Relaxed point defects in Zr2BN (Cmcm)

Each is one defect in a periodic cell, named by the atoms that it adds and removes. Nearby atoms may have rearranged, and its site needn't be the most stable one. Unless it was free, the lattice is the bulk crystal's, which may come from another functional.

One interstitial O atom (B18N18OZr36), relaxed in r2SCAN with the lattice free:
73
Lattice="0 0 -9.6362 5.0543 9.5566 0 20.2174 19.1132 0" pbc="T T T"
N 3.372 3.562 -8.833
Zr 3.372 5.72 -8.833
B 6.731 9.084 -8.833
Zr 8.427 10.91 -8.833
N 11.804 13.197 -8.833
Zr 11.784 15.387 -8.833
Zr 15.178 15.387 -8.833
B 15.176 18.64 -8.833
B 18.535 18.919 -8.833
Zr 16.797 20.541 -8.833
Zr 20.274 20.541 -8.833
N 20.212 22.754 -8.833
O 23.59 26.967 -8.833
N 5.045 5.927 -7.228
Zr 5.027 8.203 -7.232
Zr 8.427 8.15 -7.225
B 6.743 9.967 -7.218
B 10.11 9.967 -7.218
Zr 10.103 13.232 -7.217
Zr 13.481 13.245 -7.212
N 13.481 15.476 -7.225
Zr 16.88 17.759 -7.232
B 18.535 19.676 -7.205
Zr 21.913 22.789 -7.217
N 21.917 25.04 -7.228
N 3.372 3.607 -5.61
Zr 3.372 5.807 -5.628
B 6.742 9.104 -5.615
Zr 8.427 10.925 -5.621
N 11.794 13.189 -5.622
Zr 11.782 15.399 -5.635
Zr 15.18 15.399 -5.635
B 15.166 18.66 -5.615
B 18.535 18.718 -5.63
Zr 16.831 20.513 -5.601
Zr 20.239 20.513 -5.601
N 20.223 22.746 -5.622
N 5.058 5.93 -4.015
Zr 5.037 8.172 -4.015
Zr 8.427 8.154 -4.015
B 6.744 9.959 -4.015
B 10.109 9.959 -4.015
Zr 10.113 13.269 -4.015
Zr 13.481 13.282 -4.015
N 13.481 15.485 -4.015
Zr 16.871 17.729 -4.015
B 18.535 19.568 -4.015
Zr 21.904 22.826 -4.015
N 21.904 25.043 -4.015
N 3.372 3.607 -2.419
Zr 3.372 5.807 -2.401
B 6.742 9.104 -2.414
Zr 8.427 10.925 -2.408
N 11.794 13.189 -2.407
Zr 11.782 15.399 -2.394
Zr 15.18 15.399 -2.394
B 15.166 18.66 -2.414
B 18.535 18.718 -2.399
Zr 16.831 20.513 -2.428
Zr 20.239 20.513 -2.428
N 20.223 22.746 -2.407
N 5.045 5.927 -0.801
Zr 5.027 8.203 -0.798
Zr 8.427 8.15 -0.804
B 6.743 9.967 -0.811
B 10.11 9.967 -0.811
Zr 10.103 13.232 -0.812
Zr 13.481 13.245 -0.817
N 13.481 15.476 -0.804
Zr 16.88 17.759 -0.798
B 18.535 19.676 -0.824
Zr 21.913 22.789 -0.812
N 21.917 25.04 -0.801
